Relaxed crystal structures

CaMnAlO4 (Pnma), relaxed in r2SCAN:
{"group": "Pbnm", "cell": {"a": 4.982, "b": 10.888, "c": 6.343}, "sites": [["Mn", "4a", 0, 0, 0], ["Ca", "4c", 0.964, 0.2746, 0.25], ["Al", "4c", 0.4065, 0.0788, 0.25], ["O", "4c", 0.7493, 0.084, 0.25], ["O", "4c", 0.2827, 0.4376, 0.25], ["O", "8d", 0.2347, 0.1394, 0.0281]]}

Li3Ca8Co5Si8O32 (P-1), relaxed in r2SCAN:
{"group": "P-1", "cell": {"a": 7.932, "b": 11.041, "c": 7.934, "alpha": 90.52, "beta": 73.53, "gamma": 90.1}, "sites": [["Co", "1a", 0, 0, 0], ["Co", "2i", 0.2533, -0.0015, 0.2537], ["Li", "1f", 0.5, 0, 0.5], ["Co", "1e", 0.5, 0.5, 0], ["Li", "2i", 0.7473, 0.5008, 0.2497], ["Co", "1g", 0, 0.5, 0.5], ["Ca", "2i", 0.1054, 0.2775, 0.1383], ["Ca", "2i", 0.6099, 0.2753, 0.6315], ["Ca", "2i", 0.6112, 0.2288, 0.1425], ["Ca", "2i", 0.1132, 0.2274, 0.64], ["Si", "2i", 0.3347, 0.0809, 0.9248], ["Si", "2i", 0.8302, 0.078, 0.4189], ["Si", "2i", 0.8219, 0.4238, 0.9127], ["Si", "2i", 0.3225, 0.4244, 0.4145], ["O", "2i", 0.5109, 0.0812, 0.7625], ["O", "2i", 1.0055, 0.0725, 0.2496], ["O", "2i", 0.9829, 0.4271, 0.7331], ["O", "2i", 0.4835, 0.4277, 0.2345], ["O", "2i", 0.2648, 0.4449, 0.0057], ["O", "2i", 0.7656, 0.4448, 0.5039], ["O", "2i", 0.7437, 0.0534, 0.0007], ["O", "2i", 0.2429, 0.0546, 0.501], ["O", "2i", 0.1651, 0.1464, 0.8853], ["O", "2i", 0.6696, 0.1507, 0.379], ["O", "2i", 0.6388, 0.3606, 0.8907], ["O", "2i", 0.1399, 0.3607, 0.3918], ["O", "2i", 0.3593, 0.1476, 0.1021], ["O", "2i", 0.866, 0.1462, 0.5915], ["O", "2i", 0.8708, 0.3506, 0.0674], ["O", "2i", 0.3707, 0.3516, 0.5699]]}

Li2Ca9PbNi4Si8O32 (P1), relaxed in r2SCAN:
{"group": "P1", "cell": {"a": 8.135, "b": 11.057, "c": 7.972, "alpha": 90.04, "beta": 75.17, "gamma": 89.93}, "sites": [["Ni", "1a", 0, 0, 0], ["Li", "1a", 0.197, -0.0134, 0.2645], ["Ca", "1a", 0.4763, -0.0036, 0.5027], ["Ni", "1a", 0.7436, 0.0033, 0.747], ["Ni", "1a", 0.4867, 0.498, -0.002], ["Li", "1a", 0.7172, 0.5126, 0.2602], ["Ca", "1a", -0.0166, 0.4987, 0.4997], ["Ni", "1a", 0.2467, 0.4935, 0.7495], ["Pb", "1a", 0.6078, 0.2229, 0.1328], ["Ca", "1a", 0.0974, 0.2145, 0.6478], ["Ca", "1a", 0.3755, 0.7752, 0.8672], ["Ca", "1a", 0.8613, 0.7732, 0.3634], ["Ca", "1a", 0.1062, 0.2729, 0.137], ["Ca", "1a", 0.6011, 0.2788, 0.6403], ["Ca", "1a", 0.8753, 0.7211, 0.8651], ["Ca", "1a", 0.3621, 0.7218, 0.3661], ["Si", "1a", 0.3303, 0.0784, 0.9319], ["Si", "1a", 0.827, 0.0865, 0.4126], ["Si", "1a", 0.6634, 0.9155, 0.0767], ["Si", "1a", 0.1372, 0.9123, 0.5848], ["Si", "1a", 0.8169, 0.4161, 0.932], ["Si", "1a", 0.3221, 0.3992, 0.4235], ["Si", "1a", 0.1609, 0.5806, 0.0734], ["Si", "1a", 0.6405, 0.5833, 0.5831], ["O", "1a", 0.4962, 0.0804, 0.7677], ["O", "1a", -0.0171, 0.0839, 0.2427], ["O", "1a", 0.5047, 0.9068, 0.2412], ["O", "1a", 0.9777, 0.9266, 0.7574], ["O", "1a", 0.9836, 0.4134, 0.7709], ["O", "1a", 0.4828, 0.3937, 0.2489], ["O", "1a", -0.0034, 0.5854, 0.2353], ["O", "1a", 0.4799, 0.5729, 0.7557], ["O", "1a", 0.7337, 0.0577, 0.0068], ["O", "1a", 0.206, 0.0443, 0.5054], ["O", "1a", 0.2479, 0.9485, 1.0063], ["O", "1a", 0.7556, 0.955, 0.4933], ["O", "1a", 0.2371, 0.4446, 0.0022], ["O", "1a", 0.7101, 0.4501, 0.5078], ["O", "1a", 0.7349, 0.5464, 1.0027], ["O", "1a", 0.2662, 0.5369, 0.4911], ["O", "1a", 0.1628, 0.1457, 0.8945], ["O", "1a", 0.6547, 0.1569, 0.3735], ["O", "1a", 0.8399, 0.8576, 0.1048], ["O", "1a", 0.301, 0.8442, 0.6291], ["O", "1a", 0.6448, 0.3449, 0.8972], ["O", "1a", 0.1537, 0.3349, 0.3895], ["O", "1a", 0.3335, 0.6423, 0.109], ["O", "1a", 0.8036, 0.6524, 0.6264], ["O", "1a", 0.3705, 0.1569, 0.0965], ["O", "1a", 0.8475, 0.1573, 0.5864], ["O", "1a", 0.6322, 0.8571, 0.8991], ["O", "1a", 0.1029, 0.8348, 0.4239], ["O", "1a", 0.8435, 0.3317, 0.0949], ["O", "1a", 0.3498, 0.3348, 0.5989], ["O", "1a", 0.1303, 0.6431, 0.8972], ["O", "1a", 0.6073, 0.6577, 0.419]]}

Li2Ca9BiNi4Si8O32 (P1), relaxed in r2SCAN:
{"group": "P1", "cell": {"a": 8.222, "b": 11.089, "c": 7.963, "alpha": 90.19, "beta": 74.59, "gamma": 89.93}, "sites": [["Ni", "1a", 0, 0, 0], ["Li", "1a", 0.2032, 0.0011, 0.2622], ["Ca", "1a", 0.4848, -0.0027, 0.5057], ["Ni", "1a", 0.7499, 0.0034, 0.7516], ["Ni", "1a", 0.5, 0.5052, -0.0041], ["Li", "1a", 0.7015, 0.512, 0.2614], ["Ca", "1a", -0.0213, 0.4975, 0.4991], ["Ni", "1a", 0.2499, 0.4987, 0.7516], ["Bi", "1a", 0.6065, 0.2234, 0.1395], ["Ca", "1a", 0.1024, 0.2185, 0.6468], ["Ca", "1a", 0.3862, 0.7818, 0.8637], ["Ca", "1a", 0.8699, 0.777, 0.3637], ["Ca", "1a", 0.1062, 0.2727, 0.1372], ["Ca", "1a", 0.6042, 0.2806, 0.6479], ["Ca", "1a", 0.8824, 0.7237, 0.8583], ["Ca", "1a", 0.3688, 0.7284, 0.3639], ["Si", "1a", 0.3231, 0.0794, 0.9332], ["Si", "1a", 0.8299, 0.089, 0.4234], ["Si", "1a", 0.6722, 0.9139, 0.0766], ["Si", "1a", 0.1447, 0.9155, 0.5831], ["Si", "1a", 0.8246, 0.4223, 0.9335], ["Si", "1a", 0.3257, 0.4173, 0.4276], ["Si", "1a", 0.1716, 0.5821, 0.0704], ["Si", "1a", 0.6442, 0.5869, 0.5813], ["O", "1a", 0.4939, 0.0826, 0.7722], ["O", "1a", -0.017, 0.0876, 0.2492], ["O", "1a", 0.5138, 0.9073, 0.2427], ["O", "1a", 0.984, 0.9259, 0.7558], ["O", "1a", 0.9904, 0.4192, 0.7686], ["O", "1a", 0.4829, 0.426, 0.2573], ["O", "1a", 0.0105, 0.5878, 0.2326], ["O", "1a", 0.4848, 0.5788, 0.7562], ["O", "1a", 0.7429, 0.0533, 0.0071], ["O", "1a", 0.215, 0.0479, 0.5073], ["O", "1a", 0.2438, 0.9473, 1.0011], ["O", "1a", 0.7623, 0.9557, 0.4999], ["O", "1a", 0.2481, 0.4478, -0.0155], ["O", "1a", 0.7097, 0.4528, 0.5075], ["O", "1a", 0.7439, 0.5542, 1.0014], ["O", "1a", 0.254, 0.5492, 0.5191], ["O", "1a", 0.1587, 0.1461, 0.8904], ["O", "1a", 0.6601, 0.1585, 0.3934], ["O", "1a", 0.8459, 0.8535, 0.1037], ["O", "1a", 0.3058, 0.8459, 0.6274], ["O", "1a", 0.6549, 0.3566, 0.8935], ["O", "1a", 0.1681, 0.3454, 0.3879], ["O", "1a", 0.3391, 0.6453, 0.1053], ["O", "1a", 0.8074, 0.6539, 0.6228], ["O", "1a", 0.3517, 0.1535, 0.101], ["O", "1a", 0.855, 0.1585, 0.5974], ["O", "1a", 0.6393, 0.8546, 0.8999], ["O", "1a", 0.1113, 0.839, 0.4211], ["O", "1a", 0.8533, 0.3423, 0.0954], ["O", "1a", 0.3498, 0.3582, 0.6119], ["O", "1a", 0.1434, 0.636, 0.8858], ["O", "1a", 0.6098, 0.6618, 0.4197]]}

LiCa9PbCuNi4Si8O32 (P1), relaxed in r2SCAN:
{"group": "P1", "cell": {"a": 8.3, "b": 11.142, "c": 7.945, "alpha": 90.39, "beta": 74.25, "gamma": 90.01}, "sites": [["Ni", "1a", 0, 0, 0], ["Cu", "1a", 0.2296, -0.0042, 0.2542], ["Ca", "1a", 0.5002, -0.0024, 0.5023], ["Ni", "1a", 0.7622, 0.0018, 0.7495], ["Ni", "1a", 0.5159, 0.5089, -0.0063], ["Li", "1a", 0.7136, 0.5065, 0.2578], ["Ca", "1a", -0.0115, 0.497, 0.4964], ["Ni", "1a", 0.2588, 0.5008, 0.7502], ["Pb", "1a", 0.6133, 0.2253, 0.141], ["Ca", "1a", 0.1125, 0.2248, 0.6429], ["Ca", "1a", 0.4008, 0.7788, 0.8562], ["Ca", "1a", 0.8815, 0.7772, 0.3595], ["Ca", "1a", 0.1101, 0.2755, 0.134], ["Ca", "1a", 0.6134, 0.2855, 0.6476], ["Ca", "1a", 0.895, 0.7217, 0.8572], ["Ca", "1a", 0.3882, 0.7245, 0.3579], ["Si", "1a", 0.3235, 0.076, 0.9314], ["Si", "1a", 0.8355, 0.0917, 0.4244], ["Si", "1a", 0.6833, 0.9121, 0.0716], ["Si", "1a", 0.1575, 0.9169, 0.5784], ["Si", "1a", 0.837, 0.4267, 0.9321], ["Si", "1a", 0.3358, 0.4231, 0.4232], ["Si", "1a", 0.1863, 0.5847, 0.0689], ["Si", "1a", 0.6584, 0.5893, 0.5787], ["O", "1a", 0.4962, 0.0805, 0.7768], ["O", "1a", -0.0185, 0.0916, 0.2435], ["O", "1a", 0.5252, 0.9056, 0.2394], ["O", "1a", 0.9953, 0.9232, 0.7463], ["O", "1a", 1.005, 0.4225, 0.7665], ["O", "1a", 0.4901, 0.4422, 0.2545], ["O", "1a", 0.0287, 0.5937, 0.2344], ["O", "1a", 0.4988, 0.5817, 0.7529], ["O", "1a", 0.7574, 0.0475, -0.0001], ["O", "1a", 0.2282, 0.0496, 0.4985], ["O", "1a", 0.2436, 0.9425, 0.0031], ["O", "1a", 0.7741, 0.9563, 0.4975], ["O", "1a", 0.2594, 0.4502, -0.0167], ["O", "1a", 0.7213, 0.456, 0.5017], ["O", "1a", 0.7584, 0.5592, 0.0007], ["O", "1a", 0.2599, 0.5529, 0.5201], ["O", "1a", 0.1653, 0.1428, 0.8835], ["O", "1a", 0.6656, 0.1595, 0.4052], ["O", "1a", 0.8541, 0.8511, 0.1012], ["O", "1a", 0.3145, 0.8473, 0.6216], ["O", "1a", 0.6723, 0.3673, 0.8822], ["O", "1a", 0.1815, 0.3485, 0.3825], ["O", "1a", 0.3529, 0.6495, 0.0996], ["O", "1a", 0.8226, 0.6549, 0.6184], ["O", "1a", 0.336, 0.1363, 0.1159], ["O", "1a", 0.8691, 0.158, 0.5974], ["O", "1a", 0.6497, 0.8518, 0.8954], ["O", "1a", 0.133, 0.8514, 0.4001], ["O", "1a", 0.8669, 0.352, 0.0961], ["O", "1a", 0.3606, 0.3624, 0.6067], ["O", "1a", 0.1564, 0.6383, 0.8848], ["O", "1a", 0.6238, 0.6678, 0.4208]]}

Li2Ca6YMg2Co4MnSi8O32 (P1), relaxed in r2SCAN:
{"group": "P1", "cell": {"a": 8.025, "b": 10.881, "c": 7.912, "alpha": 89.5, "beta": 74.24, "gamma": 89.1}, "sites": [["Co", "1a", 0, 0, 0], ["Li", "1a", 0.253, -0.0195, 0.2499], ["Mg", "1a", 0.4813, -0.0012, 0.4937], ["Co", "1a", 0.7413, 0.0025, 0.741], ["Co", "1a", 0.5009, 0.4898, 0.0053], ["Li", "1a", 0.7709, 0.5001, 0.2546], ["Mg", "1a", -0.0044, 0.497, 0.5027], ["Co", "1a", 0.248, 0.4918, 0.7484], ["Mn", "1a", 0.6082, 0.2181, 0.1365], ["Ca", "1a", 0.09, 0.2127, 0.6465], ["Ca", "1a", 0.3886, 0.773, 0.8598], ["Ca", "1a", 0.8755, 0.7726, 0.3647], ["Y", "1a", 0.1176, 0.2688, 0.1412], ["Ca", "1a", 0.6023, 0.2789, 0.6486], ["Ca", "1a", 0.8796, 0.7199, 0.8678], ["Ca", "1a", 0.3786, 0.7201, 0.3671], ["Si", "1a", 0.3356, 0.0772, 0.9199], ["Si", "1a", 0.8116, 0.0853, 0.4028], ["Si", "1a", 0.6603, 0.9244, 0.0847], ["Si", "1a", 0.157, 0.9195, 0.5782], ["Si", "1a", 0.8316, 0.4095, 0.9338], ["Si", "1a", 0.3246, 0.3958, 0.4184], ["Si", "1a", 0.1703, 0.5798, 0.084], ["Si", "1a", 0.6658, 0.5733, 0.5797], ["O", "1a", 0.4944, 0.0743, 0.7419], ["O", "1a", 0.9805, 0.0874, 0.2371], ["O", "1a", 0.4978, 0.9156, 0.2534], ["O", "1a", -0.0113, 0.9346, 0.7514], ["O", "1a", 0.9932, 0.4173, 0.7574], ["O", "1a", 0.4844, 0.374, 0.2418], ["O", "1a", 0.0087, 0.5781, 0.2556], ["O", "1a", 0.4969, 0.5606, 0.7513], ["O", "1a", 0.7215, 0.0688, 0.0176], ["O", "1a", 0.2355, 0.0521, 0.499], ["O", "1a", 0.2552, 0.9456, 0.9984], ["O", "1a", 0.7365, 0.9518, 0.4829], ["O", "1a", 0.2437, 0.4404, 0.0107], ["O", "1a", 0.7509, 0.44, 0.5077], ["O", "1a", 0.7437, 0.5427, 0.0025], ["O", "1a", 0.2585, 0.5358, 0.4826], ["O", "1a", 0.1623, 0.1502, 0.8919], ["O", "1a", 0.6391, 0.1535, 0.361], ["O", "1a", 0.8381, 0.8594, 0.1094], ["O", "1a", 0.3261, 0.8512, 0.6194], ["O", "1a", 0.6678, 0.3254, 0.9093], ["O", "1a", 0.144, 0.3384, 0.3928], ["O", "1a", 0.3453, 0.6431, 0.1102], ["O", "1a", 0.8305, 0.6439, 0.6213], ["O", "1a", 0.3774, 0.1577, 0.0781], ["O", "1a", 0.8442, 0.1519, 0.5752], ["O", "1a", 0.6338, 0.8605, 0.9069], ["O", "1a", 0.1181, 0.8423, 0.4198], ["O", "1a", 0.8773, 0.341, 0.0992], ["O", "1a", 0.3508, 0.334, 0.5972], ["O", "1a", 0.134, 0.6443, 0.9093], ["O", "1a", 0.626, 0.6474, 0.4166]]}

Li2Ca6YMg2Co4MnSi8O32 (P1), relaxed in r2SCAN:
{"group": "P1", "cell": {"a": 9.632, "b": 10.896, "c": 6.336, "alpha": 90.46, "beta": 90.48, "gamma": 89.66}, "sites": [["Co", "1a", 0, 0, 0], ["Co", "1a", -0.0001, 0.0009, 0.5028], ["Co", "1a", 0.7545, 0.4947, -0.0053], ["Co", "1a", 0.7541, 0.4941, 0.4998], ["Li", "1a", 0.5078, 0.9843, 0.0033], ["Li", "1a", 0.258, 0.503, 0.4789], ["Mg", "1a", 0.501, -0.0035, 0.4979], ["Mg", "1a", 0.2482, 0.4911, -0.0043], ["Mn", "1a", 0.236, 0.2158, 0.7464], ["Y", "1a", 0.4876, 0.2682, 0.2419], ["Ca", "1a", 0.7292, 0.2183, 0.7497], ["Ca", "1a", 0.9878, 0.2764, 0.248], ["Ca", "1a", 0.0153, 0.7203, 0.7459], ["Ca", "1a", 0.503, 0.7207, 0.7496], ["Ca", "1a", 0.2616, 0.7725, 0.248], ["Ca", "1a", 0.7659, 0.7713, 0.2474], ["Si", "1a", 0.2098, 0.0848, 0.2563], ["Si", "1a", 0.7057, 0.0747, 0.2461], ["Si", "1a", 0.4514, 0.4098, 0.7392], ["Si", "1a", 0.9584, 0.398, 0.7513], ["Si", "1a", 0.2902, 0.9273, 0.754], ["Si", "1a", 0.7919, 0.9146, 0.7458], ["Si", "1a", 0.0488, 0.5743, 0.2501], ["Si", "1a", 0.5453, 0.5777, 0.2426], ["O", "1a", 0.3758, 0.0848, 0.267], ["O", "1a", 0.8751, 0.0746, 0.25], ["O", "1a", 0.1256, 0.3758, 0.766], ["O", "1a", 0.6207, 0.4183, 0.745], ["O", "1a", 0.1208, 0.9265, 0.7514], ["O", "1a", 0.6249, 0.9191, 0.7368], ["O", "1a", 0.3793, 0.5747, 0.2302], ["O", "1a", 0.8782, 0.5662, 0.2491], ["O", "1a", 0.1264, 0.4406, 0.245], ["O", "1a", 0.6187, 0.4389, 0.2461], ["O", "1a", 0.3529, 0.0692, 0.7439], ["O", "1a", 0.8698, 0.0503, 0.7506], ["O", "1a", 0.3712, 0.5413, 0.7459], ["O", "1a", 0.8944, 0.5391, 0.7477], ["O", "1a", 0.1299, 0.9517, 0.2526], ["O", "1a", 0.6299, 0.9421, 0.2519], ["O", "1a", 0.1467, 0.1531, 0.0437], ["O", "1a", 0.1404, 0.153, 0.4683], ["O", "1a", 0.6377, 0.151, 0.0501], ["O", "1a", 0.6341, 0.1469, 0.4488], ["O", "1a", 0.3912, 0.3293, 0.5409], ["O", "1a", 0.3862, 0.3363, 0.9455], ["O", "1a", 0.8822, 0.3382, 0.5438], ["O", "1a", 0.8783, 0.3409, 0.9551], ["O", "1a", 0.3592, 0.8604, 0.5464], ["O", "1a", 0.3579, 0.8569, 0.954], ["O", "1a", 0.866, 0.8489, 0.5417], ["O", "1a", 0.8617, 0.848, 0.952], ["O", "1a", 0.113, 0.64, 0.0394], ["O", "1a", 0.112, 0.65, 0.4493], ["O", "1a", 0.6188, 0.642, 0.0387], ["O", "1a", 0.6132, 0.6434, 0.4523]]}

RbCa3FeNb3O13 (P21), relaxed in r2SCAN:
{"group": "P2_1", "cell": {"a": 5.4, "b": 5.471, "c": 18.736, "beta": 89.3}, "sites": [["Rb", "2a", 0.7449, -0.0203, 0.5028], ["Ca", "2a", 0.7428, 0.0492, 0.0004], ["Ca", "2a", 0.755, 0.9561, 0.21], ["Ca", "2a", 0.242, 0.4666, 0.2107], ["Fe", "2a", 0.7489, 0.5034, 0.1024], ["Nb", "2a", 0.2503, 0.0042, 0.1038], ["Nb", "2a", 0.7507, 0.491, 0.3272], ["Nb", "2a", 0.245, -0.007, 0.3255], ["O", "2a", 0.8297, 0.48, 0.0053], ["O", "2a", 0.4501, 0.2926, 0.082], ["O", "2a", 0.0501, 0.6991, 0.1174], ["O", "2a", 0.541, 0.7929, 0.082], ["O", "2a", 0.9449, 0.1938, 0.117], ["O", "2a", 0.6736, 0.5197, 0.1934], ["O", "2a", 0.3252, 0.0219, 0.202], ["O", "2a", 0.4544, 0.2946, 0.316], ["O", "2a", 0.0243, 0.7235, 0.2912], ["O", "2a", 0.5371, 0.7877, 0.3142], ["O", "2a", 0.9664, 0.2235, 0.291], ["O", "2a", 0.7902, 0.4854, 0.4202], ["O", "2a", 0.1984, 0.9854, 0.4188]]}

RbCa3FeTa3O13 (P21), relaxed in r2SCAN:
{"group": "P2_1", "cell": {"a": 5.407, "b": 5.463, "c": 18.794, "beta": 89.23}, "sites": [["Rb", "2a", 0.7489, -0.0153, 0.5029], ["Ca", "2a", 0.7423, 0.047, 0.0005], ["Ca", "2a", 0.7508, 0.9613, 0.2102], ["Ca", "2a", 0.2441, 0.4701, 0.2106], ["Fe", "2a", 0.7486, 0.5028, 0.1022], ["Ta", "2a", 0.2482, 0.0029, 0.1029], ["Ta", "2a", 0.75, 0.494, 0.3261], ["Ta", "2a", 0.2429, -0.0046, 0.3238], ["O", "2a", 0.829, 0.4796, 0.0046], ["O", "2a", 0.4496, 0.2916, 0.082], ["O", "2a", 0.0513, 0.6971, 0.1165], ["O", "2a", 0.5404, 0.792, 0.082], ["O", "2a", 0.943, 0.1921, 0.1161], ["O", "2a", 0.6758, 0.5188, 0.1928], ["O", "2a", 0.3205, 0.0199, 0.2015], ["O", "2a", 0.4609, 0.2868, 0.3134], ["O", "2a", 0.0198, 0.7247, 0.2905], ["O", "2a", 0.5302, 0.7802, 0.3117], ["O", "2a", 0.9691, 0.2255, 0.2906], ["O", "2a", 0.7858, 0.4891, 0.4195], ["O", "2a", 0.1991, 0.9877, 0.4175]]}

Tl4Ca8FeTiTa10O39 (P1), relaxed in r2SCAN:
{"group": "P1", "cell": {"a": 7.697, "b": 7.68, "c": 15.051, "alpha": 92.06, "beta": 89.9, "gamma": 89.59}, "sites": [["Tl", "1a", 0.26, 0.25, 0.507], ["Tl", "1a", 0.7544, 0.402, 0.4876], ["Tl", "1a", 0.2366, 0.7401, 0.4947], ["Tl", "1a", 0.7296, 0.9045, 0.481], ["Ca", "1a", 0.2544, 0.3434, 0.1298], ["Ca", "1a", 0.7595, 0.3012, 0.1307], ["Ca", "1a", 0.2606, 0.8207, 0.1339], ["Ca", "1a", 0.7723, 0.8324, 0.1415], ["Ca", "1a", 0.2343, 0.3049, 0.8493], ["Ca", "1a", 0.7513, 0.2989, 0.8549], ["Ca", "1a", 0.2658, 0.7968, 0.8539], ["Ca", "1a", 0.7672, 0.7981, 0.8472], ["Fe", "1a", 1.0214, 0.0724, -0.0112], ["Ti", "1a", 0.4893, 0.0675, -0.007], ["Ta", "1a", 0.0009, 0.5688, -0.0095], ["Ta", "1a", 0.5067, 0.5727, -0.0076], ["Ta", "1a", 0.0207, 0.0877, 0.2723], ["Ta", "1a", 0.5126, 0.0846, 0.27], ["Ta", "1a", 0.0063, 0.5814, 0.2712], ["Ta", "1a", 0.5154, 0.5806, 0.2692], ["Ta", "1a", 0.0223, 0.0396, 0.7115], ["Ta", "1a", 0.5146, 0.0464, 0.7139], ["Ta", "1a", 0.0129, 0.5462, 0.7108], ["Ta", "1a", 0.5068, 0.5433, 0.7146], ["O", "1a", 0.5799, 1.056, 0.1047], ["O", "1a", 0.2526, 0.5187, 0.9672], ["O", "1a", 0.7533, 0.6458, 0.0127], ["O", "1a", 0.9477, 0.3212, 0.0083], ["O", "1a", 0.5652, 0.3256, 0.9941], ["O", "1a", 0.0391, 0.8277, 0.9669], ["O", "1a", 0.4206, 0.8234, -0.0069], ["O", "1a", -0.0165, 1.0435, 0.1036], ["O", "1a", 0.989, 0.1001, 0.8733], ["O", "1a", 0.2618, 0.1447, -0.0068], ["O", "1a", 0.59, 1.0379, 0.8837], ["O", "1a", 0.0571, 0.5996, 0.116], ["O", "1a", 0.9636, 0.5281, 0.864], ["O", "1a", 0.457, 0.5791, 0.1191], ["O", "1a", 0.551, 0.5782, 0.866], ["O", "1a", 0.2658, 1.0808, 0.2259], ["O", "1a", 0.7671, 0.0884, 0.2538], ["O", "1a", 0.2605, 0.5819, 0.2668], ["O", "1a", 0.7622, 0.5746, 0.2239], ["O", "1a", 0.0158, 0.3304, 0.2305], ["O", "1a", 0.5094, 0.3283, 0.2332], ["O", "1a", 1.0101, 0.8343, 0.2493], ["O", "1a", 0.5167, 0.8324, 0.2425], ["O", "1a", 0.2683, 1.0387, 0.76], ["O", "1a", 0.7688, 0.0534, 0.7275], ["O", "1a", 0.2598, 0.5535, 0.7568], ["O", "1a", 0.7616, 0.5343, 0.7203], ["O", "1a", 0.0354, 0.2938, 0.7252], ["O", "1a", 0.5023, 0.2954, 0.7539], ["O", "1a", 1.0109, 0.7972, 0.7535], ["O", "1a", 0.5185, 0.7984, 0.7391], ["O", "1a", 1.0368, 0.1078, 0.389], ["O", "1a", 0.4968, 1.0974, 0.3877], ["O", "1a", 0.9673, 0.5781, 0.3878], ["O", "1a", 0.5579, 0.5838, 0.3859], ["O", "1a", 0.0517, 1.0042, 0.5953], ["O", "1a", 0.4903, 0.047, 0.5967], ["O", "1a", 0.0397, 0.5658, 0.5937], ["O", "1a", 0.4758, 0.5297, 0.5972]]}

Tl4Ca8FeTiNb10O39 (P1), relaxed in r2SCAN+U:
{"group": "P1", "cell": {"a": 7.714, "b": 7.674, "c": 14.955, "alpha": 90.04, "beta": 88.58, "gamma": 89.48}, "sites": [["Tl", "1a", 0.26, 0.25, 0.507], ["Tl", "1a", 0.7383, 0.311, 0.4971], ["Tl", "1a", 0.3658, 0.7491, 0.5054], ["Tl", "1a", 0.8818, 0.7985, 0.5081], ["Ca", "1a", 0.2786, 0.3104, 0.1371], ["Ca", "1a", 0.7845, 0.2629, 0.1403], ["Ca", "1a", 0.2829, 0.7868, 0.1426], ["Ca", "1a", 0.7968, 0.7947, 0.1508], ["Ca", "1a", 0.2695, 0.2907, 0.8561], ["Ca", "1a", 0.7855, 0.2822, 0.8635], ["Ca", "1a", 0.2985, 0.7774, 0.8621], ["Ca", "1a", 0.8059, 0.7808, 0.8574], ["Fe", "1a", 0.0519, 0.0481, 0.9953], ["Ti", "1a", 0.5187, 0.0378, 1.0013], ["Nb", "1a", 0.0298, 0.5423, 0.9979], ["Nb", "1a", 0.5368, 0.5472, 1.0005], ["Nb", "1a", 0.0416, 0.0434, 0.2824], ["Nb", "1a", 0.531, 0.0429, 0.2808], ["Nb", "1a", 0.024, 0.5359, 0.2825], ["Nb", "1a", 0.5324, 0.5341, 0.2784], ["Nb", "1a", 0.0637, 0.0337, 0.7192], ["Nb", "1a", 0.5545, 0.0411, 0.7198], ["Nb", "1a", 0.0562, 0.5408, 0.7148], ["Nb", "1a", 0.5509, 0.5343, 0.7218], ["O", "1a", 0.6091, 0.0183, 0.1122], ["O", "1a", 0.2822, 0.4954, 0.9748], ["O", "1a", 0.7812, 0.6222, 0.0194], ["O", "1a", 0.9727, 0.2948, 0.0167], ["O", "1a", 0.5919, 0.302, 1.0031], ["O", "1a", 0.0645, 0.8052, 0.9701], ["O", "1a", 0.4431, 0.7999, 1.0003], ["O", "1a", 1.0089, 0.0067, 0.1114], ["O", "1a", 1.0259, 0.0902, 0.8778], ["O", "1a", 0.2909, 0.1218, 1.001], ["O", "1a", 0.6336, 0.0179, 0.894], ["O", "1a", 0.0804, 0.5687, 0.123], ["O", "1a", 1.0024, 0.5065, 0.8705], ["O", "1a", 0.4817, 0.5524, 0.1272], ["O", "1a", 0.5855, 0.5659, 0.8732], ["O", "1a", 0.2859, 0.0392, 0.2336], ["O", "1a", 0.7868, 0.0488, 0.2656], ["O", "1a", 0.2777, 0.5369, 0.2748], ["O", "1a", 0.7819, 0.5318, 0.2344], ["O", "1a", 0.0366, 0.2886, 0.2392], ["O", "1a", 0.5275, 0.2864, 0.2369], ["O", "1a", 0.0273, 0.7914, 0.2603], ["O", "1a", 0.5357, 0.7901, 0.2575], ["O", "1a", 0.3107, 0.0237, 0.7692], ["O", "1a", 0.8118, 0.0567, 0.7317], ["O", "1a", 0.3027, 0.5489, 0.7615], ["O", "1a", 0.8067, 0.5172, 0.7264], ["O", "1a", 0.0924, 0.2876, 0.7239], ["O", "1a", 0.5407, 0.2862, 0.7648], ["O", "1a", 0.0472, 0.7878, 0.7611], ["O", "1a", 0.571, 0.7893, 0.7403], ["O", "1a", 0.0618, 0.0546, 0.3991], ["O", "1a", 0.4988, 0.0658, 0.3967], ["O", "1a", 0.9813, 0.5237, 0.3987], ["O", "1a", 0.561, 0.5128, 0.3956], ["O", "1a", 0.0999, -0.0048, 0.6032], ["O", "1a", 0.5237, 0.0597, 0.6044], ["O", "1a", 0.0858, 0.5859, 0.5989], ["O", "1a", 0.528, 0.5174, 0.6036]]}
